Relaxed structures from a DFT study of an O vacancy near the interface of SiO2 on the polar faces of GaN

They can include metastable forms and reference structures, such as a clean host or a free molecule. Learned potentials proposed many of the starting structures, and made any amorphous part.

A periodic cell (Ga158H12N150O145Si66), relaxed in HSE06:
531
Lattice="11.0371 11.4701 0 -11.9201 11.4701 0 0.483 -0.349 25.1699" pbc="T T T"
N -9.175 8.861 0.44
N -3.024 7.225 0.51
N 2.289 8.87 0.472
N -3.483 18.708 0.51
N -6.892 11.133 0.615
N -2.105 4.196 0.696
N 3.231 5.782 0.702
N 0.112 6.501 0.719
N -6.07 8.02 0.693
N 5.411 8.063 0.738
N 4.56 11.077 0.658
N -2.549 15.688 0.709
N 5.804 16.347 0.736
N 2.779 17.211 0.721
N -0.326 17.97 0.724
N 1.01 3.493 0.845
N -0.781 9.586 0.831
N -5.682 16.38 0.75
N -1.214 21.054 0.827
N -1.165 1.208 0.908
N -3.767 10.374 0.853
N 7.726 10.374 0.863
N -10.035 11.947 0.854
N 1.433 11.947 0.857
N -1.62 12.689 0.912
N -4.733 13.421 0.906
N 6.741 13.391 0.887
N 0.56 14.957 0.858
N -7.816 14.214 0.965
N 3.659 14.191 0.967
Ga -7.405 9.361 1.221
Ga -3.475 5.445 1.255
Ga 1.87 7.085 1.276
Ga -1.231 7.756 1.258
Ga -4.286 8.564 1.328
Ga 4.046 9.358 1.306
Ga -10.452 10.104 1.321
Ga 1.015 10.11 1.331
Ga -3.918 16.935 1.273
Ga 1.441 18.543 1.268
Ga -1.673 19.225 1.252
Ga -2.519 2.442 1.426
Ga 2.765 4.033 1.417
Ga -0.365 4.757 1.358
Ga 5.001 6.244 1.37
Ga 7.198 8.576 1.358
Ga -5.169 11.606 1.392
Ga 6.28 11.583 1.37
Ga 3.271 12.348 1.356
Ga -8.207 12.375 1.359
Ga -2.954 13.932 1.442
Ga 2.319 15.471 1.44
Ga -0.802 16.23 1.37
Ga 4.558 17.674 1.366
Ga 0.563 1.727 1.5
Ga -2.033 10.915 1.494
Ga 9.454 10.912 1.501
Ga 0.113 13.191 1.504
Ga -6.05 14.683 1.526
Ga 5.428 14.657 1.523
N -3.428 5.508 3.248
N -1.236 7.79 3.246
N -7.392 9.33 3.22
N 1.453 18.529 3.249
N -1.676 19.26 3.242
N -0.341 4.737 3.315
N -6.497 6.266 3.308
N 4.98 6.273 3.316
N 1.887 7.059 3.257
N -4.296 8.55 3.279
N 7.186 8.553 3.302
N 4.075 9.319 3.279
N -10.461 10.082 3.28
N 1.01 10.083 3.292
N -5.176 11.607 3.349
N 6.3 11.6 3.346
N -8.248 12.376 3.334
N 3.225 12.371 3.344
N -0.781 16.209 3.324
N -3.869 16.985 3.26
N 0.578 1.694 3.418
N 2.761 3.999 3.355
N -2.07 10.862 3.417
N 9.414 10.861 3.422
N 0.132 13.162 3.424
N -2.978 13.927 3.393
N 8.499 13.919 3.38
N -6.06 14.679 3.438
N 5.417 14.67 3.436
N 2.318 15.459 3.372
Ga 3.21 5.787 3.948
Ga 0.109 6.534 3.904
Ga -2.981 7.271 3.933
Ga -6.071 8.058 3.919
Ga 5.41 8.058 3.944
Ga -9.135 8.827 3.929
Ga -0.749 9.555 3.949
Ga 2.77 17.251 3.946
Ga -0.326 18.008 3.903
Ga -3.416 18.746 3.944
Ga -1.183 21.024 3.946
Ga -1.197 1.187 4.02
Ga 0.996 3.492 3.989
Ga -2.114 4.251 3.954
Ga -5.169 5.005 3.974
Ga 2.327 8.825 3.954
Ga -3.851 10.329 3.97
Ga 7.629 10.336 3.975
Ga -6.942 11.092 3.959
Ga 4.536 11.094 3.971
Ga -10.015 11.861 3.963
Ga 1.46 11.86 3.971
Ga -1.641 12.656 4.025
Ga -4.738 13.387 4.01
Ga 6.74 13.377 4.004
Ga -7.846 14.169 3.996
Ga 3.633 14.158 4.003
Ga 0.551 14.957 3.998
Ga -2.553 15.728 3.965
Ga -5.613 16.484 3.981
N 0.993 3.471 5.921
N -2.114 4.251 5.906
N 3.223 5.771 5.894
N 0.119 6.528 5.876
N -2.98 7.282 5.896
N -6.059 8.055 5.892
N 5.422 8.055 5.911
N -9.132 8.834 5.891
N 2.338 8.833 5.909
N -0.74 9.563 5.901
N -3.85 10.329 5.924
N 7.631 10.331 5.93
N -6.939 11.095 5.923
N 4.539 11.097 5.934
N -10.03 11.858 5.915
N 1.445 11.857 5.925
N -4.753 13.393 5.944
N 6.727 13.392 5.942
N -7.849 14.172 5.947
N 0.55 14.94 5.929
N -2.555 15.724 5.915
N -5.621 16.481 5.928
N 5.858 16.478 5.922
N 2.782 17.239 5.892
N -0.319 18 5.875
N -3.417 18.754 5.905
N -1.176 21.033 5.898
N -1.641 12.641 5.971
N 9.84 12.642 5.966
N 3.63 14.17 5.954
Ga -0.338 4.737 6.524
Ga 1.898 7.041 6.507
Ga -1.216 7.796 6.534
Ga -2.072 10.825 6.543
Ga 9.412 10.827 6.54
Ga -8.274 12.37 6.549
Ga -2.987 13.93 6.535
Ga 8.491 13.929 6.531
Ga -0.777 16.209 6.528
Ga 1.461 18.514 6.501
Ga -1.652 19.268 6.536
Ga 0.591 1.681 6.558
Ga 2.745 4.002 6.552
Ga -3.431 5.514 6.585
Ga 4.978 6.276 6.575
Ga -4.297 8.551 6.565
Ga 7.186 8.554 6.572
Ga -7.371 9.315 6.569
Ga 4.105 9.317 6.576
Ga 1.005 10.088 6.578
Ga -5.17 11.605 6.563
Ga 6.309 11.606 6.567
Ga 3.203 12.37 6.557
Ga 0.147 13.15 6.565
Ga -6.068 14.694 6.552
Ga 5.411 14.692 6.551
Ga 2.304 15.471 6.554
Ga -3.872 16.986 6.591
Ga 4.538 17.746 6.567
Ga 0.57 21.557 6.569
N 1.923 7.044 8.434
N 1.484 18.516 8.429
N 0.604 1.669 8.515
N 2.714 4.011 8.492
N -0.343 4.715 8.467
N -3.451 5.51 8.55
N 4.984 6.271 8.536
N -1.221 7.798 8.488
N -4.286 8.556 8.531
N 7.196 8.557 8.535
N -7.355 9.314 8.545
N -2.049 10.81 8.492
N 9.433 10.811 8.49
N -5.16 11.609 8.52
N 6.319 11.61 8.523
N -8.281 12.372 8.501
N 3.196 12.373 8.509
N 0.161 13.139 8.522
N -3.003 13.925 8.462
N 8.476 13.925 8.458
N -6.08 14.7 8.499
N 5.398 14.7 8.499
N 2.273 15.481 8.495
N -0.783 16.187 8.471
N 4.544 17.742 8.531
N -1.66 19.269 8.489
N 0.572 21.562 8.545
N 4.122 9.315 8.552
N 1.01 10.093 8.553
N -3.892 16.98 8.554
Ga 0.153 6.519 8.996
Ga -1.656 12.643 9.008
Ga 9.824 12.644 9.004
Ga -0.285 17.991 8.996
Ga -2.111 4.222 9.121
Ga 2.327 8.795 9.139
Ga -6.936 11.133 9.117
Ga 4.543 11.134 9.121
Ga -4.76 13.419 9.124
Ga 6.719 13.42 9.124
Ga -7.874 14.199 9.055
Ga 3.605 14.2 9.06
Ga -2.551 15.691 9.123
Ga 1.888 20.266 9.135
Ga 0.971 3.46 9.178
Ga 3.21 5.772 9.175
Ga -2.972 7.283 9.193
Ga -6.021 8.024 9.201
Ga 5.458 8.025 9.201
Ga -0.737 9.543 9.204
Ga -3.81 10.341 9.161
Ga 7.672 10.342 9.158
Ga -10.016 11.866 9.219
Ga 1.461 11.866 9.225
Ga 0.531 14.931 9.181
Ga -5.659 16.454 9.238
Ga 5.819 16.455 9.236
Ga 2.77 17.243 9.174
Ga -3.411 18.753 9.194
Ga -1.174 21.014 9.201
N 0.217 6.519 10.861
N -1.689 12.653 10.884
N 9.791 12.654 10.88
N -7.935 14.228 10.939
N 3.543 14.228 10.945
N -0.222 17.99 10.861
N -2.126 4.206 11.058
N 3.224 5.764 11.098
N 2.37 8.8 11.088
N -3.741 10.367 11.108
N 7.742 10.368 11.104
N -6.947 11.149 11.1
N 4.532 11.15 11.104
N -4.798 13.425 11.072
N 6.681 13.427 11.072
N -2.566 15.675 11.06
N 2.784 17.234 11.097
N 1.929 20.27 11.084
N 0.893 3.428 11.199
N -2.973 7.269 11.171
N -5.998 8.048 11.224
N 5.483 8.051 11.22
N -0.691 9.485 11.244
N 0.453 14.898 11.203
N 5.773 16.424 11.249
N -3.412 18.737 11.171
N -1.129 20.955 11.243
N -9.992 11.874 11.277
N 1.486 11.875 11.282
N -5.705 16.424 11.251
Ga -7.353 9.338 11.459
Ga 4.126 9.339 11.46
Ga -0.379 4.841 11.595
Ga 8.48 13.884 11.65
Ga -0.819 16.311 11.596
Ga 0.433 1.572 11.69
Ga -1.134 7.594 11.659
Ga -1.943 10.908 11.667
Ga 9.539 10.908 11.662
Ga -5.124 11.629 11.69
Ga 6.357 11.629 11.685
Ga -8.176 12.516 11.722
Ga 3.303 12.517 11.728
Ga -0.01 13.043 11.692
Ga -3 13.884 11.654
Ga -6.204 14.587 11.716
Ga 5.275 14.588 11.72
Ga -1.574 19.065 11.659
Ga 2.712 3.996 11.779
Ga -3.461 5.448 11.765
Ga 1.889 6.998 11.775
Ga 2.271 15.468 11.787
Ga -3.901 16.916 11.767
Ga 1.45 18.468 11.774
Ga -4.211 8.621 11.878
Ga 7.271 8.62 11.87
Ga 1.093 10.032 11.919
Ga 0.655 21.502 11.919
Ga 4.911 6.267 11.952
Ga 4.469 17.732 11.96
O -0.853 6.035 13.049
O -1.292 17.508 13.049
O -0.959 11.804 13.169
O 10.532 11.811 13.163
O -7.045 13.52 13.199
O 4.431 13.526 13.207
H 2.718 3.922 13.309
H 1.667 6.935 13.288
H 2.277 15.403 13.318
H 1.229 18.403 13.288
O -5.271 11.318 13.433
O 6.222 11.322 13.429
O -2.967 13.469 13.418
O 8.519 13.469 13.413
O -3.292 5.301 13.554
O -3.726 16.759 13.555
O -4.077 8.954 13.669
O 7.415 8.951 13.658
O -9.988 9.758 13.663
O 1.474 9.76 13.664
O 4.791 6.383 13.778
O 4.346 17.816 13.789
Si -1.874 5.573 14.24
Si -2.089 12.404 14.238
Si 9.399 12.405 14.232
Si -2.309 17.038 14.24
Si -4.401 10.371 14.39
Si 7.093 10.368 14.377
O -2.975 11.13 14.728
O 8.52 11.123 14.716
Si -6.97 13.883 14.804
Si 4.513 13.884 14.815
O 3.145 8.055 14.925
Si 2.386 9.48 14.946
O 3.564 10.607 14.947
O -5.866 15.089 14.883
O 5.622 15.085 14.892
O 2.729 19.52 14.908
O -1.338 4.249 14.97
Si -9.087 9.464 14.95
O -7.929 10.61 14.987
O -1.76 15.719 14.968
Si 3.928 6.657 15.114
Si 3.497 18.117 15.129
O 2.818 5.468 15.301
O -1.857 6.819 15.273
O -8.418 14.371 15.326
O -2.302 18.283 15.274
O 3.072 14.375 15.353
O 2.385 16.936 15.361
O -0.887 1.678 15.452
O -1.328 13.149 15.453
O 0.979 3.496 15.682
O -5.362 10.249 15.703
O 6.131 10.241 15.687
O 4.975 12.646 15.732
O -6.508 12.655 15.734
O 0.547 14.961 15.715
Si -0.586 3.199 15.932
Si 2.49 4.014 15.921
Si -1.022 14.667 15.94
O -4.097 5.819 16.04
Si -6.734 11.067 15.984
Si 4.755 11.053 15.956
Si 2.057 15.475 15.969
O -4.549 17.287 16.033
Si -5.144 15.762 16.169
Si 6.343 15.766 16.175
O 1.541 9.571 16.307
O 1.094 20.979 16.306
Si -2.95 6.924 16.445
Si -3.402 18.388 16.439
O -6.676 6.765 16.539
O 4.785 6.755 16.529
O -3.276 8.499 16.679
O 8.186 8.492 16.671
O -4.017 14.747 16.71
O 7.467 14.75 16.717
O -0.965 9.847 16.866
O -1.407 21.273 16.863
O -6.292 15.892 17.308
O 5.192 15.897 17.311
O -1.124 3.328 17.471
O 2.625 4.118 17.503
Si -2.441 9.63 17.502
Si 0.509 9.586 17.519
Si 9.032 9.613 17.495
O 4.272 10.742 17.467
O -7.216 10.791 17.501
O -1.575 14.8 17.473
Si 0.062 20.993 17.518
O 2.181 15.551 17.558
O 8.14 10.95 17.68
O -3.353 10.951 17.694
Si 5.274 5.915 17.849
O -2.348 6.441 17.866
Si 4.844 17.389 17.859
O -2.803 17.908 17.862
Si -2.65 3.185 18.054
Si -3.102 14.654 18.05
O 0.564 8.17 18.326
O 0.108 19.569 18.314
O -10.564 10.731 18.534
O 0.918 10.795 18.533
O -4.858 6.409 18.69
O 6.606 6.412 18.682
O -3.349 13.272 18.828
O 8.134 13.269 18.824
Si 2.754 4.853 18.914
O 4.071 5.802 18.915
O 3.64 17.271 18.923
O -2.074 9.192 19.023
O 9.383 9.172 19.018
Si 4.457 11.247 18.989
Si -7.023 11.266 19.035
Si -3.894 11.766 19.002
Si 7.585 11.762 18.984
Si 2.347 16.29 18.967
O -3.103 4.343 19.102
Si -3.326 5.951 19.065
O 5.997 11.697 19.138
O -3.563 15.812 19.096
Si -3.783 17.419 19.058
O 1.472 5.791 19.212
O -5.479 11.704 19.171
O 3.565 12.581 19.205
O -7.901 12.606 19.291
O 1.055 17.214 19.289
Si 1.014 7.288 19.612
Si 0.566 18.721 19.624
O 2.908 3.63 19.936
O -7.445 10.024 20.015
O 4.043 10.02 19.997
Si -10.716 11.299 20.049
O 2.578 15.078 19.998
Si 0.781 11.322 20.066
O 1.655 1.37 20.245
O 2.295 8.013 20.28
O -3.297 11.076 20.347
O 8.163 11.064 20.334
O 1.269 12.847 20.299
Si -8.791 13.547 20.274
Si 2.771 13.503 20.286
O 1.83 19.493 20.265
Si -2.015 10.103 20.367
Si 9.443 10.089 20.357
O -3.319 18.08 20.448
O -2.857 6.615 20.451
O -0.755 11.104 20.492
O 10.707 11.081 20.477
O -0.23 7.125 20.659
O -0.689 18.579 20.665
Si -8.603 9.357 20.949
Si 2.893 9.36 20.947
O 1.695 10.431 21.049
O -9.789 10.448 21.053
Si -1.694 7.361 21.297
Si -2.156 18.823 21.297
O -1.97 8.947 21.478
O -2.438 20.41 21.475
O 3.666 13.471 21.623
O -7.99 13.654 21.669
O -6.546 11.545 22.353
O -8.229 8.93 22.479
O 3.299 8.943 22.481
O 4.89 11.284 22.468
O -1.819 6.765 22.825
Si 4.466 12.781 22.841
Si -7.101 12.97 22.809
O -2.301 18.247 22.826
O 4.96 4.634 23.447
O -5.759 8.968 23.433
O 2.368 5.134 23.54
O 1.15 7.67 23.516
O 5.652 13.637 23.543
O 4.483 15.9 23.529
O -0.872 16.102 23.545
O 0.692 19.122 23.52
O -1.68 2.244 23.609
O -3.12 4.399 23.627
O -0.41 4.611 23.554
O 6.9 6.684 23.649
O -2.152 13.749 23.628
O -5.93 13.789 23.578
O 1.899 16.513 23.566
O 1.122 1.182 23.737
O -4.49 6.585 23.653
O 0.677 12.655 23.747
O -3.566 15.969 23.663
O 4.275 7.065 23.84
O -3.151 8.663 23.83
Si 2.325 8.705 23.801
O 8.248 8.653 23.822
Ga 5.571 10.218 23.755
Ga -5.883 10.709 23.794
O -1.582 10.691 23.839
O 9.854 10.686 23.822
O 7.204 11.076 23.812
O -4.143 11.242 23.829
O 3.858 18.359 23.797
Si 1.855 20.175 23.79
Ga 0.776 5.92 23.928
Si -2.946 7.079 23.941
O -9.829 10.203 23.882
O 1.682 10.205 23.875
Ga 6.167 15.406 23.947
Ga 0.341 17.374 23.936
Si -3.437 18.532 23.94
Si -1.684 3.78 24.041
O -8.222 12.506 23.954
O 3.26 12.509 23.957
Ga -5.335 15.539 23.967
Ga -0.621 0.905 24.107
Si 3.809 5.5 24.075
Si -5.735 7.56 24.093
Si 5.727 7.776 24.126
Ga -1.075 12.402 24.107
Si -2.14 15.287 24.058
Si 3.352 16.837 24.095
Si -3.039 10.192 24.257
Si 8.415 10.174 24.267
Si -9.605 11.751 24.267
Si 1.878 11.754 24.267
H 1.496 3.081 24.994
H -0.344 9.358 24.986
H 7.158 13.008 25.034
H 1.056 14.55 25.007
H -0.783 20.824 24.983
H -4.274 13.037 25.052
H -7.24 13.874 25.122
H 4.199 13.853 25.121
